Relaxed structures from a DFT study of an adlayer of NO on Al-terminated Al3Ta(110)

They can include metastable forms and reference structures, such as a clean host or a free molecule. Learned potentials proposed many of the starting structures, and made any amorphous part.

A slab (Al66NOTa18), relaxed in rev-vdW-DF2 with the first 48 atoms held:
86
Lattice="10.8783 0 0 -2.7196 12.8247 0 0 0 25" pbc="T T F"
Al 1.36 2.138 6
Al 4.079 2.138 6
Al 6.799 2.138 6
Al 9.518 2.138 6
Al -1.36 6.412 6
Al 1.36 6.412 6
Al 4.079 6.412 6
Al 6.799 6.412 6
Al -1.36 10.687 6
Al 1.36 10.687 6
Al 4.079 10.687 6
Al 6.799 10.687 6
Al 0 0 7.36
Ta 2.72 0 7.36
Al 5.439 0 7.36
Ta 8.159 0 7.36
Ta 0 4.275 7.36
Al 2.72 4.275 7.36
Ta 5.439 4.275 7.36
Al 8.159 4.275 7.36
Al 0 8.55 7.36
Ta 2.72 8.55 7.36
Al 5.439 8.55 7.36
Ta 8.159 8.55 7.36
Al 1.36 2.138 8.72
Al 4.079 2.138 8.72
Al 6.799 2.138 8.72
Al 9.518 2.138 8.72
Al -1.36 6.412 8.72
Al 1.36 6.412 8.72
Al 4.079 6.412 8.72
Al 6.799 6.412 8.72
Al -1.36 10.687 8.72
Al 1.36 10.687 8.72
Al 4.079 10.687 8.72
Al 6.799 10.687 8.72
Ta 0 0 10.079
Al 2.72 0 10.079
Ta 5.439 0 10.079
Al 8.159 0 10.079
Al 0 4.275 10.079
Ta 2.72 4.275 10.079
Al 5.439 4.275 10.079
Ta 8.159 4.275 10.079
Ta 0 8.55 10.079
Al 2.72 8.55 10.079
Ta 5.439 8.55 10.079
Al 8.159 8.55 10.079
Al 1.359 2.133 11.406
Al 4.075 2.14 11.424
Al 9.514 2.136 11.411
Al 6.795 2.152 11.436
Al 1.362 6.418 11.408
Al 4.079 6.404 11.441
Al 6.799 6.404 11.444
Al 9.514 6.412 11.396
Al -1.358 10.692 11.41
Al 1.361 10.693 11.407
Al 4.081 10.69 11.412
Al 6.798 10.689 11.414
Ta 2.72 0 12.776
Ta 8.159 0.003 12.791
Ta -0.007 4.256 12.763
Ta 8.16 8.54 12.789
Ta 2.721 8.573 12.78
Ta 5.443 4.348 12.911
Al 5.439 0.017 13.005
Al 2.698 4.285 12.973
Al 8.178 4.286 13.007
Al 0.007 8.568 12.988
Al 5.442 8.557 12.975
Al -2.717 12.822 12.999
Al 1.372 2.133 14.046
Al -1.276 6.414 14.019
Al 1.313 6.399 14.046
Al 1.357 10.701 14.046
Al 4.087 2.125 14.085
Al 6.787 2.139 14.105
Al 9.522 2.133 14.052
Al 3.889 6.518 14.134
Al -1.361 10.686 14.05
Al 4.079 10.707 14.055
Al 6.808 10.692 14.061
Al 6.998 6.532 14.226
N 5.317 5.46 14.656
O 6.301 5.783 15.686

A slab (Al66NOTa18), relaxed in rev-vdW-DF2 with the first 48 atoms held:
86
Lattice="10.8783 0 0 -2.7196 12.8247 0 0 0 25" pbc="T T F"
Al 1.36 2.138 6
Al 4.079 2.138 6
Al 6.799 2.138 6
Al 9.518 2.138 6
Al -1.36 6.412 6
Al 1.36 6.412 6
Al 4.079 6.412 6
Al 6.799 6.412 6
Al -1.36 10.687 6
Al 1.36 10.687 6
Al 4.079 10.687 6
Al 6.799 10.687 6
Al 0 0 7.36
Ta 2.72 0 7.36
Al 5.439 0 7.36
Ta 8.159 0 7.36
Ta 0 4.275 7.36
Al 2.72 4.275 7.36
Ta 5.439 4.275 7.36
Al 8.159 4.275 7.36
Al 0 8.55 7.36
Ta 2.72 8.55 7.36
Al 5.439 8.55 7.36
Ta 8.159 8.55 7.36
Al 1.36 2.138 8.72
Al 4.079 2.138 8.72
Al 6.799 2.138 8.72
Al 9.518 2.138 8.72
Al -1.36 6.412 8.72
Al 1.36 6.412 8.72
Al 4.079 6.412 8.72
Al 6.799 6.412 8.72
Al -1.36 10.687 8.72
Al 1.36 10.687 8.72
Al 4.079 10.687 8.72
Al 6.799 10.687 8.72
Ta 0 0 10.079
Al 2.72 0 10.079
Ta 5.439 0 10.079
Al 8.159 0 10.079
Al 0 4.275 10.079
Ta 2.72 4.275 10.079
Al 5.439 4.275 10.079
Ta 8.159 4.275 10.079
Ta 0 8.55 10.079
Al 2.72 8.55 10.079
Ta 5.439 8.55 10.079
Al 8.159 8.55 10.079
Al 1.357 2.139 11.406
Al 4.079 2.138 11.408
Al 6.8 2.141 11.408
Al 9.52 2.142 11.408
Al 1.351 6.433 11.446
Al 4.087 6.43 11.447
Al 6.799 6.403 11.408
Al 9.518 6.405 11.406
Al -1.353 10.686 11.414
Al 1.362 10.676 11.437
Al 4.075 10.677 11.438
Al 6.793 10.686 11.414
Ta 2.714 0.013 12.773
Ta 8.164 0.012 12.777
Ta -0.004 4.266 12.775
Ta 5.442 4.253 12.783
Ta 8.156 8.523 12.755
Al 5.439 0.003 12.942
Al 0 0.004 12.995
Al 2.717 4.263 12.988
Al 8.16 4.273 13.002
Al -0.027 8.543 13.002
Al 5.464 8.54 13.004
Ta 2.719 8.614 12.971
Al 1.356 2.138 14.047
Al 9.521 2.135 14.045
Al -1.356 6.408 14.045
Al 6.794 6.406 14.048
Al 4.073 2.137 14.055
Al 6.807 2.133 14.054
Al 1.363 6.356 14.113
Al 4.076 6.354 14.117
Al -1.421 10.667 14.052
Al 6.861 10.664 14.053
Al 1.147 10.781 14.131
Al 4.29 10.78 14.13
N 2.719 10.001 14.773
O 2.719 8.601 15.072

A slab (Al66NOTa18), relaxed in rev-vdW-DF2 with the first 48 atoms held:
86
Lattice="10.8783 0 0 -2.7196 12.8247 0 0 0 25" pbc="T T F"
Al 1.36 2.138 6
Al 4.079 2.138 6
Al 6.799 2.138 6
Al 9.518 2.138 6
Al -1.36 6.412 6
Al 1.36 6.412 6
Al 4.079 6.412 6
Al 6.799 6.412 6
Al -1.36 10.687 6
Al 1.36 10.687 6
Al 4.079 10.687 6
Al 6.799 10.687 6
Al 0 0 7.36
Ta 2.72 0 7.36
Al 5.439 0 7.36
Ta 8.159 0 7.36
Ta 0 4.275 7.36
Al 2.72 4.275 7.36
Ta 5.439 4.275 7.36
Al 8.159 4.275 7.36
Al 0 8.55 7.36
Ta 2.72 8.55 7.36
Al 5.439 8.55 7.36
Ta 8.159 8.55 7.36
Al 1.36 2.138 8.72
Al 4.079 2.138 8.72
Al 6.799 2.138 8.72
Al 9.518 2.138 8.72
Al -1.36 6.412 8.72
Al 1.36 6.412 8.72
Al 4.079 6.412 8.72
Al 6.799 6.412 8.72
Al -1.36 10.687 8.72
Al 1.36 10.687 8.72
Al 4.079 10.687 8.72
Al 6.799 10.687 8.72
Ta 0 0 10.079
Al 2.72 0 10.079
Ta 5.439 0 10.079
Al 8.159 0 10.079
Al 0 4.275 10.079
Ta 2.72 4.275 10.079
Al 5.439 4.275 10.079
Ta 8.159 4.275 10.079
Ta 0 8.55 10.079
Al 2.72 8.55 10.079
Ta 5.439 8.55 10.079
Al 8.159 8.55 10.079
Al 1.358 2.139 11.413
Al 4.082 2.129 11.404
Al 6.807 2.143 11.4
Al 9.522 2.143 11.409
Al -1.354 6.417 11.393
Al 1.378 6.399 11.434
Al 4.091 6.412 11.445
Al 6.804 6.405 11.411
Al -1.383 10.716 11.391
Al 4.076 10.686 11.435
Al 6.785 10.696 11.409
Al 1.354 10.668 11.479
Ta 8.188 0.031 12.758
Ta 5.449 4.247 12.773
Ta -0.001 4.324 12.811
Ta 2.719 8.529 12.842
Al -0.172 8.624 12.842
Ta 8.095 8.554 12.78
Ta -0.004 12.817 12.811
Al 2.75 4.232 12.93
Al -0.001 0.02 13.009
Al 5.477 0.034 12.955
Al 8.148 4.259 12.979
Al 5.41 8.554 13.058
Al 6.825 2.133 14.049
Al 9.436 6.401 14.016
Al -1.414 10.717 14.046
Al 6.79 10.717 14.048
Al 1.357 2.148 14.065
Al 4.088 2.131 14.061
Al 9.54 2.163 14.058
Al 4.104 6.328 14.126
Al 6.753 6.402 14.052
Al 4.129 10.805 14.095
N 1.035 8.039 14.17
Al 1.449 6.198 14.282
Al 1.444 10.878 14.252
O 1.865 9.106 14.77

A slab (Al66N4O4Ta18), relaxed in rev-vdW-DF2 with the first 48 atoms held:
92
Lattice="10.8783 0 0 -2.7196 12.8247 0 0 0 25" pbc="T T F"
Al 1.36 2.138 6
Al 4.079 2.138 6
Al 6.799 2.138 6
Al 9.518 2.138 6
Al -1.36 6.412 6
Al 1.36 6.412 6
Al 4.079 6.412 6
Al 6.799 6.412 6
Al -1.36 10.687 6
Al 1.36 10.687 6
Al 4.079 10.687 6
Al 6.799 10.687 6
Al 0 0 7.36
Ta 2.72 0 7.36
Al 5.439 0 7.36
Ta 8.159 0 7.36
Ta 0 4.275 7.36
Al 2.72 4.275 7.36
Ta 5.439 4.275 7.36
Al 8.159 4.275 7.36
Al 0 8.55 7.36
Ta 2.72 8.55 7.36
Al 5.439 8.55 7.36
Ta 8.159 8.55 7.36
Al 1.36 2.138 8.72
Al 4.079 2.138 8.72
Al 6.799 2.138 8.72
Al 9.518 2.138 8.72
Al -1.36 6.412 8.72
Al 1.36 6.412 8.72
Al 4.079 6.412 8.72
Al 6.799 6.412 8.72
Al -1.36 10.687 8.72
Al 1.36 10.687 8.72
Al 4.079 10.687 8.72
Al 6.799 10.687 8.72
Ta 0 0 10.079
Al 2.72 0 10.079
Ta 5.439 0 10.079
Al 8.159 0 10.079
Al 0 4.275 10.079
Ta 2.72 4.275 10.079
Al 5.439 4.275 10.079
Ta 8.159 4.275 10.079
Ta 0 8.55 10.079
Al 2.72 8.55 10.079
Ta 5.439 8.55 10.079
Al 8.159 8.55 10.079
Al 4.075 2.138 11.409
Al 9.497 2.148 11.432
Al 1.361 2.15 11.448
Al 6.793 2.151 11.446
Al 1.352 6.408 11.413
Al 4.061 6.398 11.425
Al 6.79 6.424 11.429
Al 9.511 6.409 11.445
Al -1.347 10.655 11.429
Al 1.366 10.679 11.387
Al 4.08 10.69 11.447
Al 6.779 10.694 11.497
Ta 2.68 8.531 12.701
Ta 8.139 0.038 12.839
Al -2.54 12.777 12.823
Ta 0.066 12.789 12.756
Ta -0.006 4.157 12.891
Al 2.716 4.278 12.928
Ta 5.44 4.391 12.877
Al 5.391 8.536 12.906
Al 8.154 4.288 12.967
Al 0.008 8.547 12.987
Ta 8.155 8.626 12.951
Al 2.738 12.822 13.028
Al 1.429 10.654 14.006
N 9.81 0.548 14.097
Al 4.155 2.145 14.073
Al 6.71 2.21 14.124
Al -1.268 6.39 14.139
Al 1.286 6.407 14.081
Al 3.824 6.544 14.136
Al 3.963 10.551 14.119
Al 1.61 2.001 14.156
Al 7.011 6.456 14.227
Al -1.122 10.765 14.201
Al 9.261 2.31 14.538
N 5.246 5.465 14.626
Al 6.407 10.472 14.618
N 0.244 3.154 14.666
N 8.035 9.633 14.75
O 6.293 12.307 14.761
O 6.181 5.843 15.675
O -1.854 10.125 15.689
O -0.628 3.039 15.819

A slab (Al66N4O4Ta18), relaxed in rev-vdW-DF2 with the first 48 atoms held:
92
Lattice="10.8783 0 0 -2.7196 12.8247 0 0 0 25" pbc="T T F"
Al 1.36 2.138 6
Al 4.079 2.138 6
Al 6.799 2.138 6
Al 9.518 2.138 6
Al -1.36 6.412 6
Al 1.36 6.412 6
Al 4.079 6.412 6
Al 6.799 6.412 6
Al -1.36 10.687 6
Al 1.36 10.687 6
Al 4.079 10.687 6
Al 6.799 10.687 6
Al 0 0 7.36
Ta 2.72 0 7.36
Al 5.439 0 7.36
Ta 8.159 0 7.36
Ta 0 4.275 7.36
Al 2.72 4.275 7.36
Ta 5.439 4.275 7.36
Al 8.159 4.275 7.36
Al 0 8.55 7.36
Ta 2.72 8.55 7.36
Al 5.439 8.55 7.36
Ta 8.159 8.55 7.36
Al 1.36 2.138 8.72
Al 4.079 2.138 8.72
Al 6.799 2.138 8.72
Al 9.518 2.138 8.72
Al -1.36 6.412 8.72
Al 1.36 6.412 8.72
Al 4.079 6.412 8.72
Al 6.799 6.412 8.72
Al -1.36 10.687 8.72
Al 1.36 10.687 8.72
Al 4.079 10.687 8.72
Al 6.799 10.687 8.72
Ta 0 0 10.079
Al 2.72 0 10.079
Ta 5.439 0 10.079
Al 8.159 0 10.079
Al 0 4.275 10.079
Ta 2.72 4.275 10.079
Al 5.439 4.275 10.079
Ta 8.159 4.275 10.079
Ta 0 8.55 10.079
Al 2.72 8.55 10.079
Ta 5.439 8.55 10.079
Al 8.159 8.55 10.079
Al 1.353 2.112 11.442
Al 4.08 2.13 11.437
Al 6.788 2.141 11.418
Al 9.502 2.164 11.416
Al -1.362 6.439 11.423
Al 1.344 6.417 11.427
Al 4.072 6.417 11.427
Al 6.785 6.417 11.41
Al -1.342 10.633 11.419
Al 1.366 10.68 11.435
Al 4.091 10.707 11.445
Al 6.791 10.701 11.513
Ta 8.183 0.061 12.835
Ta -0.019 4.276 12.795
Ta 5.407 4.255 12.754
Al -2.572 12.704 12.801
Ta 2.781 0.025 12.874
Al 2.718 4.307 12.916
Al 8.104 4.369 12.875
Ta 2.695 8.443 12.874
Al 5.428 8.52 12.899
Ta 8.17 8.643 12.895
Al 5.49 0.034 13.04
Al -0.007 8.546 13.012
N 9.904 0.619 14.144
Al 6.827 2.24 14.079
Al 1.171 2.324 14.133
Al 4.284 6.304 14.134
Al 6.834 6.416 14.111
Al 9.403 6.421 14.1
Al 3.966 10.603 14.131
Al 1.434 10.679 14.104
Al 4.248 2.229 14.235
Al -1.134 10.732 14.244
Al 9.371 2.44 14.264
Al 1.11 6.28 14.261
Al 6.444 10.634 14.44
N 2.539 1.206 14.603
N 2.829 7.353 14.607
N 8.01 9.721 14.656
O 6.334 12.448 14.82
O 3.502 1.479 15.677
O 1.89 7.044 15.67
O -1.893 10.03 15.697

A slab (Al66N4O4Ta18), relaxed in rev-vdW-DF2 with the first 48 atoms held:
92
Lattice="10.8783 0 0 -2.7196 12.8247 0 0 0 25" pbc="T T F"
Al 1.36 2.138 6
Al 4.079 2.138 6
Al 6.799 2.138 6
Al 9.518 2.138 6
Al -1.36 6.412 6
Al 1.36 6.412 6
Al 4.079 6.412 6
Al 6.799 6.412 6
Al -1.36 10.687 6
Al 1.36 10.687 6
Al 4.079 10.687 6
Al 6.799 10.687 6
Al 0 0 7.36
Ta 2.72 0 7.36
Al 5.439 0 7.36
Ta 8.159 0 7.36
Ta 0 4.275 7.36
Al 2.72 4.275 7.36
Ta 5.439 4.275 7.36
Al 8.159 4.275 7.36
Al 0 8.55 7.36
Ta 2.72 8.55 7.36
Al 5.439 8.55 7.36
Ta 8.159 8.55 7.36
Al 1.36 2.138 8.72
Al 4.079 2.138 8.72
Al 6.799 2.138 8.72
Al 9.518 2.138 8.72
Al -1.36 6.412 8.72
Al 1.36 6.412 8.72
Al 4.079 6.412 8.72
Al 6.799 6.412 8.72
Al -1.36 10.687 8.72
Al 1.36 10.687 8.72
Al 4.079 10.687 8.72
Al 6.799 10.687 8.72
Ta 0 0 10.079
Al 2.72 0 10.079
Ta 5.439 0 10.079
Al 8.159 0 10.079
Al 0 4.275 10.079
Ta 2.72 4.275 10.079
Al 5.439 4.275 10.079
Ta 8.159 4.275 10.079
Ta 0 8.55 10.079
Al 2.72 8.55 10.079
Ta 5.439 8.55 10.079
Al 8.159 8.55 10.079
Al 1.358 2.134 11.424
Al 6.794 2.142 11.446
Al 9.513 2.162 11.427
Al 1.356 6.401 11.403
Al 4.062 6.385 11.436
Al -1.312 10.629 11.416
Al 1.396 10.671 11.438
Al 4.095 10.719 11.436
Al 4.072 2.149 11.494
Al -1.365 6.434 11.46
Al 6.785 6.405 11.487
Al 6.786 10.681 11.463
Ta -0.028 4.242 12.746
Ta 2.743 8.531 12.735
Ta 2.744 0.03 12.845
Al 8.14 4.346 12.807
Al -2.65 12.57 12.762
Al 5.448 0 12.938
Ta 8.221 0.062 12.889
Al 2.656 4.213 12.939
Al 5.422 8.547 12.898
Ta 8.167 8.669 12.926
Ta 5.406 4.38 12.982
Al 0.053 8.512 12.987
N 10.041 0.746 14.038
Al 1.329 6.346 14.049
Al 0.775 1.924 14.063
Al 6.818 2.12 14.131
Al 1.408 10.611 14.121
Al 3.941 10.661 14.093
Al -1.233 6.291 14.213
Al 3.873 6.553 14.172
Al 6.714 10.618 14.215
Al -1.081 10.689 14.233
Al 4.019 2.103 14.314
Al 9.263 2.451 14.27
Al 6.949 6.51 14.379
N 2.21 0.908 14.616
N 5.376 5.664 14.582
N 8.26 9.805 14.625
O 5.461 2.931 14.853
O 5.333 11.425 14.889
O 8.354 6.347 15.366
O 3.042 1.507 15.647

A slab (Al66N4O4Ta18), relaxed in rev-vdW-DF2 with the first 48 atoms held:
92
Lattice="10.8783 0 0 -2.7196 12.8247 0 0 0 25" pbc="T T F"
Al 1.36 2.138 6
Al 4.079 2.138 6
Al 6.799 2.138 6
Al 9.518 2.138 6
Al -1.36 6.412 6
Al 1.36 6.412 6
Al 4.079 6.412 6
Al 6.799 6.412 6
Al -1.36 10.687 6
Al 1.36 10.687 6
Al 4.079 10.687 6
Al 6.799 10.687 6
Al 0 0 7.36
Ta 2.72 0 7.36
Al 5.439 0 7.36
Ta 8.159 0 7.36
Ta 0 4.275 7.36
Al 2.72 4.275 7.36
Ta 5.439 4.275 7.36
Al 8.159 4.275 7.36
Al 0 8.55 7.36
Ta 2.72 8.55 7.36
Al 5.439 8.55 7.36
Ta 8.159 8.55 7.36
Al 1.36 2.138 8.72
Al 4.079 2.138 8.72
Al 6.799 2.138 8.72
Al 9.518 2.138 8.72
Al -1.36 6.412 8.72
Al 1.36 6.412 8.72
Al 4.079 6.412 8.72
Al 6.799 6.412 8.72
Al -1.36 10.687 8.72
Al 1.36 10.687 8.72
Al 4.079 10.687 8.72
Al 6.799 10.687 8.72
Ta 0 0 10.079
Al 2.72 0 10.079
Ta 5.439 0 10.079
Al 8.159 0 10.079
Al 0 4.275 10.079
Ta 2.72 4.275 10.079
Al 5.439 4.275 10.079
Ta 8.159 4.275 10.079
Ta 0 8.55 10.079
Al 2.72 8.55 10.079
Ta 5.439 8.55 10.079
Al 8.159 8.55 10.079
Al 1.37 2.121 11.409
Al 4.089 2.137 11.44
Al 9.527 2.123 11.428
Al -1.354 6.409 11.441
Al 1.362 6.397 11.407
Al 4.09 6.387 11.421
Al 6.807 6.407 11.444
Al -1.362 10.691 11.432
Al 1.361 10.698 11.413
Al 4.076 10.694 11.441
Al 6.801 10.677 11.435
Al 6.812 2.126 11.47
Ta 0.009 4.256 12.738
Ta 2.732 8.559 12.767
Ta 5.442 4.198 12.917
Al 0.015 8.489 12.931
Ta 8.167 8.481 12.897
Ta 5.442 12.745 12.871
Ta 0.004 12.786 12.878
Al 2.722 12.805 12.934
Al 2.691 4.24 12.993
Al 8.179 4.229 12.951
Al 5.418 8.463 12.959
Al 8.154 12.761 12.96
Al 1.259 2.129 14.057
Al 9.553 2.161 14.101
Al 1.409 6.405 14.066
Al 3.992 6.388 14.086
Al 1.417 10.538 14.081
Al 6.865 10.559 14.125
Al 7.006 2.009 14.228
Al 3.855 2.063 14.241
Al -1.164 6.253 14.15
Al 3.969 10.47 14.246
Al -1.469 10.595 14.218
Al 6.602 6.306 14.26
N 8.303 7.332 14.644
N 5.487 11.67 14.65
N 5.567 3.092 14.67
N 0.129 11.714 14.677
O 4.587 2.793 15.694
O 7.328 7.093 15.692
O 4.467 11.424 15.671
O -0.876 11.451 15.684

A slab (Al66N6O6Ta18), relaxed in rev-vdW-DF2 with the first 48 atoms held:
96
Lattice="10.8783 0 0 -2.7196 12.8247 0 0 0 25" pbc="T T F"
Al 1.36 2.138 6
Al 4.079 2.138 6
Al 6.799 2.138 6
Al 9.518 2.138 6
Al -1.36 6.412 6
Al 1.36 6.412 6
Al 4.079 6.412 6
Al 6.799 6.412 6
Al -1.36 10.687 6
Al 1.36 10.687 6
Al 4.079 10.687 6
Al 6.799 10.687 6
Al 0 0 7.36
Ta 2.72 0 7.36
Al 5.439 0 7.36
Ta 8.159 0 7.36
Ta 0 4.275 7.36
Al 2.72 4.275 7.36
Ta 5.439 4.275 7.36
Al 8.159 4.275 7.36
Al 0 8.55 7.36
Ta 2.72 8.55 7.36
Al 5.439 8.55 7.36
Ta 8.159 8.55 7.36
Al 1.36 2.138 8.72
Al 4.079 2.138 8.72
Al 6.799 2.138 8.72
Al 9.518 2.138 8.72
Al -1.36 6.412 8.72
Al 1.36 6.412 8.72
Al 4.079 6.412 8.72
Al 6.799 6.412 8.72
Al -1.36 10.687 8.72
Al 1.36 10.687 8.72
Al 4.079 10.687 8.72
Al 6.799 10.687 8.72
Ta 0 0 10.079
Al 2.72 0 10.079
Ta 5.439 0 10.079
Al 8.159 0 10.079
Al 0 4.275 10.079
Ta 2.72 4.275 10.079
Al 5.439 4.275 10.079
Ta 8.159 4.275 10.079
Ta 0 8.55 10.079
Al 2.72 8.55 10.079
Ta 5.439 8.55 10.079
Al 8.159 8.55 10.079
Al 4.058 2.141 11.415
Al 6.754 2.132 11.441
Al 9.475 2.131 11.421
Al 1.355 6.411 11.412
Al 9.523 6.383 11.36
Al 1.344 10.681 11.435
Al 4.057 10.704 11.435
Al 1.351 2.15 11.462
Al 4.087 6.428 11.506
Al 6.797 6.435 11.545
Al -1.329 10.655 11.52
Al 6.828 10.7 11.457
Ta 2.742 0.003 12.763
Ta 2.609 8.466 12.838
Ta 8.187 8.541 12.845
Al -2.608 12.732 12.799
Ta 5.354 12.799 12.816
Al 8.112 4.128 12.906
Ta -0.03 4.171 12.908
Al 2.729 4.324 12.943
Ta 5.427 4.364 12.868
Al -0.049 8.496 12.916
Al 5.394 8.875 12.868
Al 5.4 0.004 13.041
Al 9.389 6.252 13.954
N 9.736 0.403 14.129
Al 4.138 2.198 14.087
Al 6.695 2.169 14.125
Al 1.282 10.626 14.1
Al 1.608 1.993 14.186
Al 1.088 6.297 14.226
Al 3.853 10.612 14.205
Al 4.349 6.867 14.325
N 5.687 5.59 14.493
Al 9.227 2.18 14.569
N 2.662 7.48 14.636
N 0.191 3.085 14.662
N 7.964 8.849 14.711
O 6.213 12.12 14.659
N 5.389 9.649 14.827
Al -1.067 11.64 14.842
Al 6.926 7.342 14.963
Al 7.106 10.494 15.075
O 5.341 8.23 15.39
O 6.749 5.678 15.53
O 1.708 7.15 15.667
O 10.204 2.975 15.819
O 8.471 11.281 15.824

A slab (Al66N6O6Ta18), relaxed in rev-vdW-DF2 with the first 48 atoms held:
96
Lattice="10.8783 0 0 -2.7196 12.8247 0 0 0 25" pbc="T T F"
Al 1.36 2.138 6
Al 4.079 2.138 6
Al 6.799 2.138 6
Al 9.518 2.138 6
Al -1.36 6.412 6
Al 1.36 6.412 6
Al 4.079 6.412 6
Al 6.799 6.412 6
Al -1.36 10.687 6
Al 1.36 10.687 6
Al 4.079 10.687 6
Al 6.799 10.687 6
Al 0 0 7.36
Ta 2.72 0 7.36
Al 5.439 0 7.36
Ta 8.159 0 7.36
Ta 0 4.275 7.36
Al 2.72 4.275 7.36
Ta 5.439 4.275 7.36
Al 8.159 4.275 7.36
Al 0 8.55 7.36
Ta 2.72 8.55 7.36
Al 5.439 8.55 7.36
Ta 8.159 8.55 7.36
Al 1.36 2.138 8.72
Al 4.079 2.138 8.72
Al 6.799 2.138 8.72
Al 9.518 2.138 8.72
Al -1.36 6.412 8.72
Al 1.36 6.412 8.72
Al 4.079 6.412 8.72
Al 6.799 6.412 8.72
Al -1.36 10.687 8.72
Al 1.36 10.687 8.72
Al 4.079 10.687 8.72
Al 6.799 10.687 8.72
Ta 0 0 10.079
Al 2.72 0 10.079
Ta 5.439 0 10.079
Al 8.159 0 10.079
Al 0 4.275 10.079
Ta 2.72 4.275 10.079
Al 5.439 4.275 10.079
Ta 8.159 4.275 10.079
Ta 0 8.55 10.079
Al 2.72 8.55 10.079
Ta 5.439 8.55 10.079
Al 8.159 8.55 10.079
Al 1.348 2.13 11.381
Al 4.065 2.129 11.373
Al 6.766 2.108 11.421
Al -1.347 6.43 11.373
Al 1.38 6.414 11.44
Al 6.803 10.71 11.44
Al 9.519 2.112 11.455
Al 4.091 6.398 11.506
Al 6.827 6.456 11.549
Al -1.284 10.685 11.458
Al 4.048 10.724 11.543
Al 1.385 10.686 11.575
Ta 2.763 0.071 12.713
Ta 8.207 0.011 12.786
Ta -0.027 4.235 12.811
Ta 2.722 8.431 12.754
Al 5.453 8.77 12.792
Al 8.135 4.119 12.901
Ta 5.43 4.307 12.923
Al 0.029 8.566 12.888
Ta 8.2 8.677 12.86
Al 2.719 4.329 12.975
Al -2.518 12.417 13.043
Al 2.829 12.391 13.513
Al 4.139 1.99 13.997
Al 1.382 2.059 13.985
Al 9.328 6.311 13.957
Al 6.794 2.086 14.072
Al 1.104 6.339 14.164
N 9.757 0.134 14.294
Al 9.493 2.097 14.255
N 5.775 5.554 14.484
Al 4.482 6.926 14.478
Al 0.776 11.203 14.745
O 5.958 12.023 14.716
N 2.882 7.892 14.804
N 7.902 9.306 14.854
N 2.589 11.153 14.9
Al 7.092 7.59 14.973
Al 3.475 9.665 15.246
O 6.976 5.795 15.263
O 1.94 7.035 15.568
Al 6.593 10.553 15.649
O 5.501 7.975 15.787
N 5.152 9.421 15.886
Al -1.802 10.263 15.943
O -0.123 10.294 15.911
O 7.831 11.126 16.742

A slab (Al66N6O6Ta18), relaxed in rev-vdW-DF2 with the first 48 atoms held:
96
Lattice="10.8783 0 0 -2.7196 12.8247 0 0 0 25" pbc="T T F"
Al 1.36 2.138 6
Al 4.079 2.138 6
Al 6.799 2.138 6
Al 9.518 2.138 6
Al -1.36 6.412 6
Al 1.36 6.412 6
Al 4.079 6.412 6
Al 6.799 6.412 6
Al -1.36 10.687 6
Al 1.36 10.687 6
Al 4.079 10.687 6
Al 6.799 10.687 6
Al 0 0 7.36
Ta 2.72 0 7.36
Al 5.439 0 7.36
Ta 8.159 0 7.36
Ta 0 4.275 7.36
Al 2.72 4.275 7.36
Ta 5.439 4.275 7.36
Al 8.159 4.275 7.36
Al 0 8.55 7.36
Ta 2.72 8.55 7.36
Al 5.439 8.55 7.36
Ta 8.159 8.55 7.36
Al 1.36 2.138 8.72
Al 4.079 2.138 8.72
Al 6.799 2.138 8.72
Al 9.518 2.138 8.72
Al -1.36 6.412 8.72
Al 1.36 6.412 8.72
Al 4.079 6.412 8.72
Al 6.799 6.412 8.72
Al -1.36 10.687 8.72
Al 1.36 10.687 8.72
Al 4.079 10.687 8.72
Al 6.799 10.687 8.72
Ta 0 0 10.079
Al 2.72 0 10.079
Ta 5.439 0 10.079
Al 8.159 0 10.079
Al 0 4.275 10.079
Ta 2.72 4.275 10.079
Al 5.439 4.275 10.079
Ta 8.159 4.275 10.079
Ta 0 8.55 10.079
Al 2.72 8.55 10.079
Ta 5.439 8.55 10.079
Al 8.159 8.55 10.079
Al 1.368 2.122 11.432
Al 4.073 2.144 11.442
Al 6.824 2.133 11.449
Al 9.527 2.111 11.425
Al 4.08 6.399 11.409
Al 6.798 6.424 11.435
Al -1.354 10.698 11.429
Al 1.359 10.688 11.412
Al 6.809 10.689 11.407
Al 1.367 6.374 11.506
Al 9.516 6.392 11.457
Al 4.063 10.668 11.484
Ta 2.72 8.507 12.804
Ta 5.449 12.746 12.84
Al 5.452 0.059 12.886
Ta 5.436 4.202 12.883
Al 8.157 4.228 12.918
Ta -0.015 4.276 12.865
Al -0.002 8.489 12.946
Al 5.443 8.497 12.861
Ta 8.167 8.543 12.863
Ta 0.028 12.765 12.889
Al 2.678 4.225 12.959
Al 8.157 12.774 12.951
Al 1.265 2.093 14.13
Al 9.556 2.113 14.116
Al 4.114 6.215 14.08
Al 1.613 10.625 14.058
Al 6.792 10.623 14.069
Al 7.016 1.981 14.215
Al 6.68 6.243 14.23
Al 9.433 6.392 14.15
Al -1.501 10.631 14.227
Al 3.847 2.058 14.283
Al 1.441 6.492 14.403
N 5.25 11.581 14.476
N 5.572 3.047 14.617
N 0.189 11.639 14.645
N -0.128 5.244 14.675
N 8.11 7.527 14.721
N 2.968 7.482 14.812
Al 3.943 9.596 14.95
O 4.27 11.282 15.455
O 6.983 7.349 15.619
O 4.615 2.851 15.689
O 0.874 5.442 15.712
O -0.775 11.368 15.687
O 3.41 8.26 15.973
